Relaxed structures from a DFT study of these cases:
- tetrakis(tert-butoxo)hafnium adsorbed on a full inhibitor layer of pyridine (bound by pyridine → C5H4N* + ½ H2; 4.7 per nm²) on bare Cu(111)
- the reaction Hf(OtBu)4 → C16H35HfO4* + H* (by C-H scission; Hf(OtBu)4 = tetrakis(tert-butoxo)hafnium) at a full inhibitor layer of pyridine (bound by pyridine → C5H4N* + ½ H2; 4.7 per nm²) on bare Cu(111)
- the reaction Hf(OtBu)4 → Hf(OtBu)3* + OtBu* (Hf(OtBu)4 = tetrakis(tert-butoxo)hafnium) at a full inhibitor layer of pyridine (bound by pyridine → C5H4N* + ½ H2; 4.7 per nm²) on bare Cu(111)
- the reaction [C5H4N]* + Hf(OtBu)4 → OtBu* + [C5H4N]Hf(OtBu)3* (Hf(OtBu)4 = tetrakis(tert-butoxo)hafnium) at a full inhibitor layer of pyridine (bound by pyridine → C5H4N* + ½ H2; 4.7 per nm²) on bare Cu(111)
- tetrakis(tert-butoxo)hafnium adsorbed on a full inhibitor layer of pyridine (bound by pyridine → C5H4N* + ½ H2; 4.7 per nm²), less one molecule per cell, on bare Cu(111)
- the reaction Hf(OtBu)4 → C16H35HfO4* + H* (by C-H scission; Hf(OtBu)4 = tetrakis(tert-butoxo)hafnium) at a full inhibitor layer of pyridine (bound by pyridine → C5H4N* + ½ H2; 4.7 per nm²), less one molecule per cell, on bare Cu(111)
- the reaction [C5H4N]* + Hf(OtBu)4 → OtBu* + [C5H4N]Hf(OtBu)3* (Hf(OtBu)4 = tetrakis(tert-butoxo)hafnium) at a full inhibitor layer of pyridine (bound by pyridine → C5H4N* + ½ H2; 4.7 per nm²), less one molecule per cell, on bare Cu(111)
- the reaction Hf(OtBu)4 → Hf(OtBu)3* + OtBu* (Hf(OtBu)4 = tetrakis(tert-butoxo)hafnium) at a full inhibitor layer of pyridine (bound by pyridine → C5H4N* + ½ H2; 4.7 per nm²), less one molecule per cell, on bare Cu(111)

They can include metastable forms and reference structures, such as a clean host or a free molecule. Learned potentials proposed many of the starting structures, and made any amorphous part.

A slab (C51Cu108H64HfN7O4), relaxed in r2SCAN+rVV10 with the first 54 atoms held:
235
Lattice="13.0813 0 0 -6.5407 11.3288 0 0 0 32.5" pbc="T T F"
Cu 2.907 0 6
Cu 7.267 0 6
Cu 11.628 0 6
Cu 0.727 1.259 6
Cu 5.087 1.259 6
Cu 9.448 1.259 6
Cu -1.454 2.518 6
Cu 2.907 2.518 6
Cu 7.267 2.518 6
Cu 0.727 3.776 6
Cu 5.087 3.776 6
Cu 9.448 3.776 6
Cu -1.454 5.035 6
Cu 2.907 5.035 6
Cu 7.267 5.035 6
Cu -3.634 6.294 6
Cu 0.727 6.294 6
Cu 5.087 6.294 6
Cu -1.454 7.553 6
Cu 2.907 7.553 6
Cu 7.267 7.553 6
Cu -3.634 8.811 6
Cu 0.727 8.811 6
Cu 5.087 8.811 6
Cu -5.814 10.07 6
Cu -1.453 10.07 6
Cu 2.907 10.07 6
Cu 1.454 0 8.056
Cu 5.814 0 8.056
Cu 10.174 0 8.056
Cu -0.727 1.259 8.056
Cu 3.634 1.259 8.056
Cu 7.994 1.259 8.056
Cu 1.454 2.518 8.056
Cu 5.814 2.518 8.056
Cu 10.174 2.518 8.056
Cu -0.727 3.776 8.056
Cu 3.634 3.776 8.056
Cu 7.994 3.776 8.056
Cu -2.907 5.035 8.056
Cu 1.454 5.035 8.056
Cu 5.814 5.035 8.056
Cu -0.727 6.294 8.056
Cu 3.634 6.294 8.056
Cu 7.994 6.294 8.056
Cu -2.907 7.553 8.056
Cu 1.454 7.553 8.056
Cu 5.814 7.553 8.056
Cu -5.087 8.811 8.056
Cu -0.727 8.811 8.056
Cu 3.634 8.811 8.056
Cu -2.907 10.07 8.056
Cu 1.454 10.07 8.056
Cu 5.814 10.07 8.056
Cu 6.541 1.228 10.045
Cu -2.172 3.771 10.028
Cu 8.714 7.536 10.043
Cu 2.128 1.225 10.068
Cu 10.872 1.251 10.134
Cu 4.339 2.491 10.121
Cu 8.727 2.486 10.091
Cu 2.166 3.743 10.103
Cu 6.506 3.77 10.115
Cu 0.03 5.011 10.118
Cu 4.364 5.022 10.074
Cu 8.699 5.028 10.085
Cu -2.191 6.313 10.1
Cu 2.185 6.291 10.081
Cu 6.539 6.272 10.107
Cu -0.002 7.532 10.121
Cu 4.361 7.554 10.06
Cu -2.143 8.782 10.142
Cu 2.189 8.83 10.071
Cu 6.545 8.78 10.126
Cu -4.403 10.036 10.08
Cu -0.016 10.064 10.137
Cu -2.181 11.301 10.078
Cu 6.526 11.303 10.141
Cu -0.011 2.496 10.174
Cu 4.325 10.087 10.15
Cu 2.17 11.304 10.282
Cu 7.246 2.482 12.022
Cu 9.471 3.838 12.032
Cu 2.919 5.01 12.043
Cu -1.456 5.076 12.025
Cu -3.622 8.785 12.045
Cu -3.648 11.249 12.014
Cu 5.091 1.237 12.096
Cu 2.857 2.377 12.101
Cu 11.551 2.615 12.149
Cu -3.619 6.347 12.116
Cu 0.83 6.264 12.134
Cu 5.08 6.374 12.086
Cu 2.94 7.583 12.081
Cu 0.776 8.849 12.083
Cu 5.103 8.83 12.075
Cu 11.605 0.057 12.187
Cu 4.998 3.703 12.2
Cu 7.207 4.897 12.174
Cu 7.331 7.476 12.17
Cu 7.312 9.931 12.225
Cu -1.51 9.953 12.245
Cu 7.17 0.026 12.257
Cu 0.673 1.202 12.3
Cu 9.353 1.209 12.323
Cu 0.693 3.805 12.257
Cu -1.419 7.504 12.359
Cu 2.933 10.051 12.707
H 2.118 8.632 13.092
C 10.347 3.251 13.742
C 5.817 0.509 13.823
C 1.933 2.094 13.829
C 8.328 6.57 13.784
C 12.778 0.271 13.891
C 4.862 5.837 13.908
N 4.567 4.507 14.014
N 7.751 5.352 14.05
N 9.516 2.225 14.105
N 1.172 3.188 14.145
N 0.575 6.577 14.053
N 6.817 10.377 14.104
N -1.398 10.683 14.127
C -0.69 7.088 14.154
H -1.597 4.919 14.467
H 2.971 0.396 14.62
H 6.632 2.306 14.624
H 10.169 0.051 14.723
H -3.891 8.305 14.658
H 4.465 9.853 14.702
C 3.478 10.314 14.666
C -2.229 4.089 14.751
C 2.419 1.289 14.877
C 6.115 1.388 14.875
H 11.871 1.937 14.875
H 2.33 5.936 14.905
C 8.741 7.34 14.874
C 12.308 0.965 15.015
H 5.303 7.615 15.007
H 1.016 8.948 14.973
C 1.338 6.321 15.115
C 5.028 6.57 15.085
H 4.078 2.899 15.188
C 4.341 3.943 15.205
C 7.605 4.916 15.291
C 6.908 9.866 15.333
H 0.847 10.668 15.258
C 9.194 2.033 15.386
C 0.896 3.462 15.421
H 7.131 3.951 15.418
H 7.33 8.878 15.405
C -1.774 10.417 15.375
C -1.188 7.227 15.458
H -2.334 9.505 15.523
H 8.532 1.209 15.6
H 0.217 4.278 15.599
H -2.204 7.545 15.596
C 1.222 9.745 15.684
H 3.198 7.818 15.84
C 2.7 9.891 15.918
C 10.552 3.866 16.084
C 5.761 1.098 16.184
C 2.203 1.627 16.2
C 8.574 6.897 16.182
C 12.405 0.443 16.29
C 4.839 5.979 16.326
C 9.702 2.819 16.411
C 4.45 4.647 16.392
C 8 5.659 16.399
C 0.877 6.483 16.412
C -1.475 11.254 16.443
C 1.425 2.744 16.481
C 3.272 8.642 16.538
C 6.456 10.531 16.461
C -0.428 6.916 16.579
H 0.701 9.533 16.621
H 4.323 8.8 16.791
H -2.124 4.519 16.852
H 2.614 1.019 16.999
H 6.038 1.772 16.987
H -4.194 7.516 17.018
O 2.846 10.913 16.951
H 12.008 0.99 17.137
H 1.523 6.239 17.246
H 4.973 6.558 17.235
H 4.247 4.151 17.334
H 9.395 2.634 17.435
H 7.853 5.262 17.394
H 2.717 8.383 17.444
H 6.544 10.067 17.437
H -1.772 10.975 17.447
H 1.195 3.041 17.497
H -0.851 7.028 17.573
H 6.498 3.513 18.428
H 0.526 0.906 18.749
H -0.939 2.969 18.678
Hf 9.306 0.043 18.806
H 5.277 1.368 19.038
O 7.943 1.419 19.046
H 1.044 7.724 19.041
O 11.032 0.704 19.386
C 6.91 3.524 19.439
H 7.875 4.036 19.41
H 3.515 7.567 19.515
C 0.3 0.787 19.809
C -1.115 2.861 19.75
O 2.276 9.872 19.891
C 5.759 1.367 20.017
C 7.097 2.099 19.953
H 10.981 3.276 19.978
H -6.235 11.05 20.045
C 12.014 1.384 20.138
H 6.235 4.094 20.083
C 0.868 7.968 20.09
H -0.019 8.603 20.148
H 5.919 0.33 20.322
H -0.36 3.438 20.29
H 1.086 1.275 20.39
H 0.674 7.044 20.64
C 3.333 7.842 20.556
H 5.086 1.842 20.734
C 2.077 8.705 20.658
H 4.198 8.399 20.922
H 3.23 6.929 21.145
C 7.753 2.119 21.332
H 8.711 2.64 21.28
C 11.708 1.199 21.622
H 7.931 1.097 21.679
H 11.705 0.136 21.869
H 10.725 1.61 21.861
H 7.123 2.627 22.066
C 1.827 9.124 22.104
H -0.629 1.699 22.246
H 0.941 9.758 22.161
H 2.682 9.688 22.482
H 1.673 8.253 22.745

A slab (C46Cu108H60HfN6O4), relaxed in r2SCAN+rVV10 with the first 54 atoms held:
225
Lattice="13.0813 0 0 -6.5407 11.3288 0 0 0 32.5" pbc="T T F"
Cu 2.907 0 6
Cu 7.267 0 6
Cu 11.628 0 6
Cu 0.727 1.259 6
Cu 5.087 1.259 6
Cu 9.448 1.259 6
Cu -1.454 2.518 6
Cu 2.907 2.518 6
Cu 7.267 2.518 6
Cu 0.727 3.776 6
Cu 5.087 3.776 6
Cu 9.448 3.776 6
Cu -1.454 5.035 6
Cu 2.907 5.035 6
Cu 7.267 5.035 6
Cu -3.634 6.294 6
Cu 0.727 6.294 6
Cu 5.087 6.294 6
Cu -1.454 7.553 6
Cu 2.907 7.553 6
Cu 7.267 7.553 6
Cu -3.634 8.811 6
Cu 0.727 8.811 6
Cu 5.087 8.811 6
Cu -5.814 10.07 6
Cu -1.453 10.07 6
Cu 2.907 10.07 6
Cu 1.454 0 8.056
Cu 5.814 0 8.056
Cu 10.174 0 8.056
Cu -0.727 1.259 8.056
Cu 3.634 1.259 8.056
Cu 7.994 1.259 8.056
Cu 1.454 2.518 8.056
Cu 5.814 2.518 8.056
Cu 10.174 2.518 8.056
Cu -0.727 3.776 8.056
Cu 3.634 3.776 8.056
Cu 7.994 3.776 8.056
Cu -2.907 5.035 8.056
Cu 1.454 5.035 8.056
Cu 5.814 5.035 8.056
Cu -0.727 6.294 8.056
Cu 3.634 6.294 8.056
Cu 7.994 6.294 8.056
Cu -2.907 7.553 8.056
Cu 1.454 7.553 8.056
Cu 5.814 7.553 8.056
Cu -5.087 8.811 8.056
Cu -0.727 8.811 8.056
Cu 3.634 8.811 8.056
Cu -2.907 10.07 8.056
Cu 1.454 10.07 8.056
Cu 5.814 10.07 8.056
Cu 2.175 1.247 10.044
Cu 8.7 7.532 10.049
Cu -0.003 0.013 10.096
Cu 8.717 0.011 10.14
Cu 6.552 1.241 10.055
Cu 10.906 1.247 10.147
Cu 4.368 2.488 10.143
Cu 8.746 2.502 10.103
Cu 2.182 3.763 10.15
Cu 6.522 3.777 10.132
Cu 10.9 3.775 10.059
Cu 0.01 5.002 10.113
Cu 4.357 5 10.097
Cu 8.705 5.02 10.144
Cu -2.221 6.288 10.092
Cu 2.175 6.275 10.07
Cu -0.011 7.544 10.064
Cu 4.365 7.552 10.109
Cu -2.176 8.815 10.106
Cu 2.175 8.806 10.068
Cu 6.527 8.786 10.141
Cu -4.398 10.051 10.076
Cu -0.018 10.067 10.122
Cu 4.376 10.061 10.118
Cu -2.161 11.312 10.101
Cu -0.007 2.516 10.163
Cu 6.515 6.271 10.158
Cu 7.295 2.477 12.039
Cu -3.626 11.266 12.035
Cu 2.932 2.393 12.131
Cu -1.467 5.106 12.08
Cu 2.871 5.109 12.138
Cu 0.693 6.337 12.109
Cu -1.452 7.532 12.107
Cu 2.842 7.575 12.085
Cu -3.667 8.816 12.059
Cu 0.723 8.787 12.102
Cu 2.888 10.014 12.097
Cu -5.801 10.093 12.144
Cu 11.685 0.024 12.173
Cu 9.43 1.139 12.224
Cu 5.166 1.187 12.16
Cu 0.785 1.26 12.165
Cu -1.464 2.613 12.173
Cu 5.071 3.649 12.225
Cu 9.5 3.793 12.151
Cu 7.234 4.913 12.216
Cu 5.013 6.269 12.163
Cu -3.626 6.364 12.183
Cu 7.312 7.531 12.175
Cu 5.077 8.717 12.208
Cu 0.719 11.3 12.195
Cu 0.693 3.893 12.266
Cu -1.524 9.942 12.258
C 1.828 2.046 13.794
C 10.321 3.024 13.83
C 4.075 5.563 13.806
C 8.205 6.741 13.838
C 6.183 0.327 13.856
C 5.643 10.657 13.928
N 4.526 4.288 14.043
N 9.791 1.782 14.073
N 1.169 3.214 14.088
N 7.649 5.51 14.078
N 5.535 9.299 14.057
N -1.205 10.61 14.125
H 2.776 0.313 14.632
H 7.256 1.96 14.733
H -1.941 4.778 14.746
H 3.201 7.303 14.713
H -4.016 8.472 14.76
C 6.597 1.124 14.938
C 2.264 1.242 14.86
C 10.73 3.791 14.933
C 3.581 6.301 14.899
C 8.652 7.486 14.945
H -0.577 1.156 15.008
C 12.419 0.079 15.088
H 0.825 6.736 15.232
H 5.658 7.609 15.227
H -0.375 8.022 15.173
C 5.7 8.691 15.234
C 9.682 1.299 15.309
C 4.486 3.759 15.269
C 7.555 5.017 15.312
H 9.281 0.293 15.395
H 4.802 2.728 15.351
C 0.94 3.578 15.35
H 7.121 4.028 15.403
C -1.647 10.372 15.359
H 0.437 4.525 15.5
H -2.333 9.537 15.464
H -0.879 6.384 15.587
C -0.08 7.118 15.71
C 6.17 0.86 16.231
C 2.017 1.61 16.172
C 10.599 3.306 16.228
C 3.598 5.777 16.181
C 8.535 6.989 16.235
C 5.983 10.79 16.325
C 10.062 2.037 16.423
C 1.339 2.796 16.426
C 4.06 4.479 16.372
C 7.981 5.728 16.427
C 5.907 9.404 16.404
C -1.256 11.138 16.45
H 2.121 8.267 16.829
H 0.814 9.454 16.907
H 2.347 0.972 16.987
H 3.223 6.351 17.02
H 6.507 1.48 17.057
H -2.162 3.907 17.075
H -4.218 7.581 17.083
H 12.676 0.059 17.219
C 0.167 7.407 17.183
C 1.191 8.525 17.34
H 6.016 8.875 17.344
H 9.96 1.608 17.413
H 1.155 3.137 17.437
H 4.052 4.019 17.351
H 7.874 5.294 17.415
H -1.619 8.625 17.424
H -1.63 10.911 17.441
O 0.687 6.226 17.81
H -1.831 6.913 17.816
C -1.143 7.759 17.883
H 1.409 8.692 18.398
H 3.449 2.165 18.676
H 9.478 3.545 18.896
H -0.966 7.989 18.94
H 1.06 1.434 19.045
H 9.505 6.003 19.323
Hf 0.463 5.37 19.537
C 3.544 2.36 19.745
O 1.75 3.926 19.659
O -1.332 4.675 19.721
H 10.401 2.445 19.934
H 4.265 3.168 19.886
C 9.781 3.344 19.925
C 1.163 1.651 20.11
H 3.929 1.46 20.23
C 2.192 2.757 20.33
C -3.331 5.811 20.369
H 0.187 1.966 20.489
H 8.884 3.155 20.519
C -2.518 4.526 20.487
H 1.456 0.733 20.624
H 1.942 8.975 20.642
H -2.754 6.657 20.748
H 8.821 5.741 20.938
O 0.744 6.626 20.951
H 3.073 7.786 21.308
H -0.482 8.92 21.311
C 2.209 8.413 21.538
C 2.326 3.075 21.817
C -2.124 4.268 21.938
H -1.534 3.351 22.009
H 3.039 3.889 21.96
C 1.038 7.545 21.985
H 1.361 3.388 22.225
C -0.204 8.396 22.227
H -1.521 5.099 22.313
H 2.491 9.121 22.32
H 2.673 2.205 22.378
H -1.04 7.764 22.533
H 10.078 4.162 22.577
H 2.279 6.131 23.044
H -0.025 9.136 23.01
C 1.404 6.754 23.237
H 0.576 6.104 23.528
H 1.629 7.422 24.07

A slab (C46Cu108H60HfN6O4), relaxed in r2SCAN+rVV10 with the first 54 atoms held:
225
Lattice="13.0813 0 0 -6.5407 11.3288 0 0 0 32.5" pbc="T T F"
Cu 2.907 0 6
Cu 7.267 0 6
Cu 11.628 0 6
Cu 0.727 1.259 6
Cu 5.087 1.259 6
Cu 9.448 1.259 6
Cu -1.454 2.518 6
Cu 2.907 2.518 6
Cu 7.267 2.518 6
Cu 0.727 3.776 6
Cu 5.087 3.776 6
Cu 9.448 3.776 6
Cu -1.454 5.035 6
Cu 2.907 5.035 6
Cu 7.267 5.035 6
Cu -3.634 6.294 6
Cu 0.727 6.294 6
Cu 5.087 6.294 6
Cu -1.454 7.553 6
Cu 2.907 7.553 6
Cu 7.267 7.553 6
Cu -3.634 8.811 6
Cu 0.727 8.811 6
Cu 5.087 8.811 6
Cu -5.814 10.07 6
Cu -1.453 10.07 6
Cu 2.907 10.07 6
Cu 1.454 0 8.056
Cu 5.814 0 8.056
Cu 10.174 0 8.056
Cu -0.727 1.259 8.056
Cu 3.634 1.259 8.056
Cu 7.994 1.259 8.056
Cu 1.454 2.518 8.056
Cu 5.814 2.518 8.056
Cu 10.174 2.518 8.056
Cu -0.727 3.776 8.056
Cu 3.634 3.776 8.056
Cu 7.994 3.776 8.056
Cu -2.907 5.035 8.056
Cu 1.454 5.035 8.056
Cu 5.814 5.035 8.056
Cu -0.727 6.294 8.056
Cu 3.634 6.294 8.056
Cu 7.994 6.294 8.056
Cu -2.907 7.553 8.056
Cu 1.454 7.553 8.056
Cu 5.814 7.553 8.056
Cu -5.087 8.811 8.056
Cu -0.727 8.811 8.056
Cu 3.634 8.811 8.056
Cu -2.907 10.07 8.056
Cu 1.454 10.07 8.056
Cu 5.814 10.07 8.056
Cu 2.173 1.246 10.047
Cu 8.7 7.532 10.049
Cu -0.003 0.013 10.097
Cu 8.717 0.011 10.141
Cu 6.551 1.242 10.054
Cu 10.906 1.248 10.148
Cu 4.366 2.486 10.144
Cu 8.747 2.502 10.102
Cu -2.18 3.775 10.06
Cu 6.523 3.777 10.131
Cu 0.011 5.001 10.115
Cu 4.357 5 10.093
Cu 8.705 5.02 10.145
Cu -2.22 6.288 10.093
Cu 2.175 6.274 10.07
Cu -0.009 7.542 10.065
Cu 4.365 7.554 10.107
Cu -2.175 8.814 10.107
Cu 2.175 8.806 10.067
Cu 6.526 8.786 10.142
Cu -4.398 10.051 10.075
Cu -0.017 10.066 10.123
Cu 4.376 10.062 10.119
Cu -2.161 11.311 10.102
Cu -0.007 2.515 10.17
Cu 2.18 3.761 10.151
Cu 6.517 6.272 10.156
Cu 7.297 2.477 12.037
Cu -3.626 11.265 12.038
Cu 2.93 2.393 12.135
Cu 9.497 3.794 12.146
Cu -1.467 5.105 12.083
Cu 2.873 5.104 12.133
Cu 0.695 6.334 12.114
Cu -1.45 7.529 12.11
Cu 2.843 7.574 12.084
Cu -3.667 8.816 12.058
Cu 0.723 8.786 12.103
Cu 2.887 10.014 12.097
Cu -5.799 10.091 12.141
Cu 11.684 0.026 12.172
Cu 9.43 1.138 12.223
Cu 5.165 1.184 12.162
Cu 0.786 1.257 12.174
Cu -1.468 2.615 12.18
Cu 5.073 3.646 12.213
Cu 7.232 4.915 12.217
Cu 5.018 6.273 12.152
Cu -3.627 6.364 12.185
Cu 7.313 7.532 12.173
Cu 5.079 8.721 12.211
Cu 0.717 11.302 12.196
Cu 0.689 3.89 12.271
Cu -1.522 9.938 12.258
C 1.843 2.056 13.806
C 10.297 3.033 13.834
C 4.104 5.567 13.792
C 8.223 6.731 13.837
C 6.154 0.334 13.853
C 5.633 10.668 13.929
N 4.526 4.282 14.024
N 9.78 1.785 14.071
N 1.147 3.203 14.098
N 7.631 5.518 14.082
N 5.535 9.309 14.061
N -1.193 10.586 14.128
H 2.844 0.355 14.653
H 7.196 1.989 14.728
H 3.244 7.314 14.7
H -2.025 4.811 14.763
H -3.969 8.452 14.752
C 6.568 1.131 14.935
C 2.292 1.262 14.876
C 10.663 3.815 14.943
C 3.601 6.304 14.881
C 8.671 7.479 14.941
H -0.594 1.172 15.002
C 12.411 0.095 15.085
C 4.443 3.736 15.24
H 5.677 7.622 15.235
C 5.714 8.705 15.239
C 9.647 1.305 15.306
H 4.74 2.699 15.317
C 7.504 5.045 15.321
H -0.244 8.018 15.336
H 9.26 0.294 15.387
C 0.881 3.547 15.359
H 7.041 4.07 15.419
H 0.943 6.721 15.421
C -1.591 10.312 15.369
H 0.339 4.472 15.505
H -2.24 9.449 15.482
H -0.774 6.377 15.706
C 0.025 7.104 15.87
C 6.18 0.837 16.234
C 2.022 1.619 16.188
C 10.499 3.334 16.235
C 3.574 5.761 16.154
C 8.526 6.999 16.235
C 3.999 4.45 16.339
C 5.993 10.809 16.322
C 9.983 2.057 16.426
C 1.291 2.774 16.438
C 7.934 5.756 16.433
C 5.931 9.423 16.404
C -1.199 11.078 16.46
H 2.378 0.998 17.004
H 3.202 6.333 16.995
H 6.514 1.458 17.06
H 10.777 3.95 17.085
H -4.217 7.589 17.081
H 2.16 8.295 17.085
H 0.82 9.443 17.145
H 12.695 0.079 17.214
H 3.95 3.979 17.313
H 6.059 8.898 17.343
H 9.857 1.635 17.416
H 1.057 3.094 17.447
H 7.808 5.335 17.424
C 0.219 7.37 17.357
H -1.61 8.525 17.549
H -1.539 10.824 17.457
C 1.207 8.515 17.57
H -1.776 6.806 17.94
O 0.744 6.195 17.977
C -1.119 7.675 18.024
H 5.373 6.543 18.12
H -0.923 2.176 18.492
H 1.384 8.669 18.64
H 5.606 4.168 18.841
H 1.316 1.164 19.025
H -0.972 7.902 19.083
C 5.309 6.857 19.164
H 4.681 7.75 19.219
H 6.313 7.114 19.51
C -1.118 2.269 19.562
Hf 1.464 5.443 19.604
O 3.397 5.478 19.553
H -1.781 3.124 19.717
O 0.815 3.638 19.815
H 11.452 1.365 19.903
C 5.536 4.467 19.888
C 4.708 5.743 20.018
C 1.131 1.294 20.092
C 0.192 2.475 20.319
H 6.548 4.622 20.27
H 0.699 0.37 20.483
H 5.071 3.657 20.452
H 2.086 1.473 20.59
H 0.253 9.072 20.9
O 0.87 6.5 21.077
H -1.597 7.413 21.297
C 4.621 6.177 21.478
H 4.012 7.081 21.562
H 1.82 8.863 21.698
C -0.072 2.675 21.809
C 0.741 8.757 21.825
H 5.611 6.386 21.888
H -0.709 3.549 21.96
H 4.154 5.391 22.077
C 0.392 7.304 22.137
H -0.566 1.803 22.241
C -1.12 7.121 22.234
H 0.869 2.84 22.338
H -1.358 6.075 22.432
H 0.418 9.418 22.631
H -1.534 7.73 23.04
H 2.153 6.962 23.341
C 1.071 6.846 23.423
H 0.849 5.793 23.606
H 0.722 7.43 24.278

A slab (C46Cu108H60HfN6O4), relaxed in r2SCAN+rVV10 with the first 54 atoms held:
225
Lattice="13.0813 0 0 -6.5407 11.3288 0 0 0 32.5" pbc="T T F"
Cu 2.907 0 6
Cu 7.267 0 6
Cu 11.628 0 6
Cu 0.727 1.259 6
Cu 5.087 1.259 6
Cu 9.448 1.259 6
Cu -1.454 2.518 6
Cu 2.907 2.518 6
Cu 7.267 2.518 6
Cu 0.727 3.776 6
Cu 5.087 3.776 6
Cu 9.448 3.776 6
Cu -1.454 5.035 6
Cu 2.907 5.035 6
Cu 7.267 5.035 6
Cu -3.634 6.294 6
Cu 0.727 6.294 6
Cu 5.087 6.294 6
Cu -1.454 7.553 6
Cu 2.907 7.553 6
Cu 7.267 7.553 6
Cu -3.634 8.811 6
Cu 0.727 8.811 6
Cu 5.087 8.811 6
Cu -5.814 10.07 6
Cu -1.453 10.07 6
Cu 2.907 10.07 6
Cu 1.454 0 8.056
Cu 5.814 0 8.056
Cu 10.174 0 8.056
Cu -0.727 1.259 8.056
Cu 3.634 1.259 8.056
Cu 7.994 1.259 8.056
Cu 1.454 2.518 8.056
Cu 5.814 2.518 8.056
Cu 10.174 2.518 8.056
Cu -0.727 3.776 8.056
Cu 3.634 3.776 8.056
Cu 7.994 3.776 8.056
Cu -2.907 5.035 8.056
Cu 1.454 5.035 8.056
Cu 5.814 5.035 8.056
Cu -0.727 6.294 8.056
Cu 3.634 6.294 8.056
Cu 7.994 6.294 8.056
Cu -2.907 7.553 8.056
Cu 1.454 7.553 8.056
Cu 5.814 7.553 8.056
Cu -5.087 8.811 8.056
Cu -0.727 8.811 8.056
Cu 3.634 8.811 8.056
Cu -2.907 10.07 8.056
Cu 1.454 10.07 8.056
Cu 5.814 10.07 8.056
Cu 6.545 1.248 10.048
Cu 2.166 1.256 10.045
Cu 8.706 7.528 10.043
Cu -0.003 0.017 10.093
Cu 8.71 0.002 10.127
Cu 10.906 1.247 10.14
Cu 4.352 2.489 10.14
Cu 8.745 2.5 10.101
Cu -2.179 3.773 10.06
Cu 6.511 3.777 10.127
Cu 4.342 5.004 10.097
Cu 8.705 5.007 10.142
Cu -2.208 6.285 10.09
Cu 2.158 6.28 10.122
Cu 6.521 6.268 10.148
Cu 0.015 7.506 10.079
Cu 4.37 7.55 10.107
Cu -2.174 8.821 10.092
Cu 2.178 8.798 10.065
Cu 6.533 8.78 10.133
Cu -4.402 10.054 10.065
Cu -0.022 10.069 10.103
Cu 4.386 10.059 10.11
Cu -2.163 11.313 10.098
Cu -0.008 2.531 10.178
Cu 2.174 3.767 10.169
Cu 0.034 5.025 10.182
Cu 7.288 2.484 12.031
Cu -3.67 8.821 12.041
Cu -3.639 11.275 12.016
Cu 5.154 1.199 12.148
Cu -1.474 5.083 12.07
Cu 5.032 6.258 12.141
Cu -1.485 7.55 12.071
Cu 2.885 7.583 12.09
Cu 0.744 8.842 12.065
Cu 2.904 10.02 12.078
Cu -5.798 10.082 12.128
Cu 11.672 0.02 12.163
Cu 9.42 1.132 12.185
Cu 0.767 1.248 12.166
Cu 2.9 2.407 12.151
Cu -1.469 2.607 12.186
Cu 5.052 3.643 12.203
Cu 9.498 3.775 12.17
Cu 7.233 4.908 12.209
Cu 2.866 5.105 12.17
Cu -3.621 6.353 12.16
Cu 7.326 7.518 12.164
Cu 5.104 8.72 12.205
Cu 0.706 11.319 12.178
Cu -1.544 9.98 12.272
Cu 0.706 3.845 12.352
Cu 0.705 6.383 12.503
H -0.149 7.814 12.987
C 6.165 0.393 13.843
C 1.846 1.896 13.823
C 10.293 2.935 13.845
C 4.317 5.57 13.84
C 8.278 6.692 13.816
C 5.657 10.687 13.916
N 9.764 1.688 14.047
N 4.542 4.235 14.036
N 5.667 9.323 14.027
N 7.651 5.497 14.072
N -1.218 10.682 14.148
N 1.147 2.987 14.268
H 2.895 0.119 14.412
H 0.017 5.227 14.538
C 0.75 6.032 14.485
H 0.959 8.894 14.604
H 7.259 2.04 14.668
H 1.717 5.601 14.732
H -1.495 7.698 14.691
H -3.864 8.393 14.716
C 2.37 0.998 14.772
H -2.016 4.669 14.833
H 3.792 7.401 14.797
C 6.625 1.193 14.904
C 8.745 7.435 14.913
H -0.681 1.191 15.012
C 10.655 3.678 14.979
C 4 6.352 14.959
C 12.404 0.11 15.079
C 4.41 3.68 15.245
H 6.013 7.642 15.165
C 5.953 8.72 15.186
H 9.224 0.158 15.309
C 9.618 1.169 15.264
H 4.535 2.607 15.291
C 7.509 5.04 15.313
H 7.008 4.084 15.421
C -1.605 10.456 15.402
C 1.128 8.359 15.543
H -2.323 9.657 15.545
C 0.97 3.172 15.583
C 0.377 7.035 15.571
C -1.122 7.263 15.622
H 2.2 8.198 15.656
H -1.635 6.314 15.783
H 0.413 4.046 15.889
C 2.212 1.211 16.13
C 6.289 0.91 16.219
C 3.956 5.803 16.23
C 8.596 6.966 16.209
C 10.471 3.164 16.257
C 6.062 10.819 16.303
C 9.945 1.886 16.409
C 4.14 4.432 16.377
C 7.967 5.745 16.419
H 0.788 8.995 16.366
C 6.143 9.433 16.356
C 1.496 2.323 16.546
H -1.37 7.923 16.456
C -1.124 11.188 16.479
H 2.629 0.512 16.848
O 0.698 6.402 16.841
H 6.684 1.517 17.029
H -4.119 7.549 17.05
H 10.742 3.755 17.126
H 3.76 6.435 17.093
H 12.722 0.086 17.202
H 4.048 3.95 17.341
H 6.347 8.904 17.279
H 9.806 1.436 17.385
H 7.835 5.334 17.412
H -1.435 10.94 17.487
H 1.344 2.562 17.592
H 3.681 9.786 17.877
H -2.478 5.918 18.162
H 1.249 10.235 18.235
H -2.207 8.398 18.559
Hf 1.094 6.472 18.704
C 3.824 9.739 18.959
O 2.28 7.938 19.12
H 3.205 2.478 19.247
O 1.875 4.748 19.209
C -2.625 5.761 19.233
H 4.655 9.061 19.163
C 1.379 10.149 19.316
H 4.092 10.736 19.319
H 9.384 5.774 19.442
H -2.233 4.777 19.5
C -2.395 8.228 19.622
C 2.556 9.229 19.633
O -0.516 6.76 19.719
H 0.461 9.741 19.746
H 1.539 11.149 19.726
H 4.263 3.781 19.813
H -3.467 8.327 19.808
H 0.76 2.458 19.929
C -1.894 6.843 20.022
C 3.415 3.149 20.082
H -1.873 8.998 20.193
C 2.194 4.016 20.38
C 0.993 3.146 20.745
H 0.119 3.779 20.92
H 3.692 2.549 20.952
C 2.75 9.109 21.142
H 3.325 5.653 21.223
H 3.572 8.425 21.36
C 2.503 4.995 21.512
C -2.062 6.624 21.522
H 1.185 2.562 21.647
H 1.842 8.716 21.605
H 2.977 10.079 21.589
H 1.625 5.612 21.728
H -1.681 5.641 21.803
H -3.113 6.685 21.811
H -1.504 7.381 22.076
H 2.782 4.472 22.43
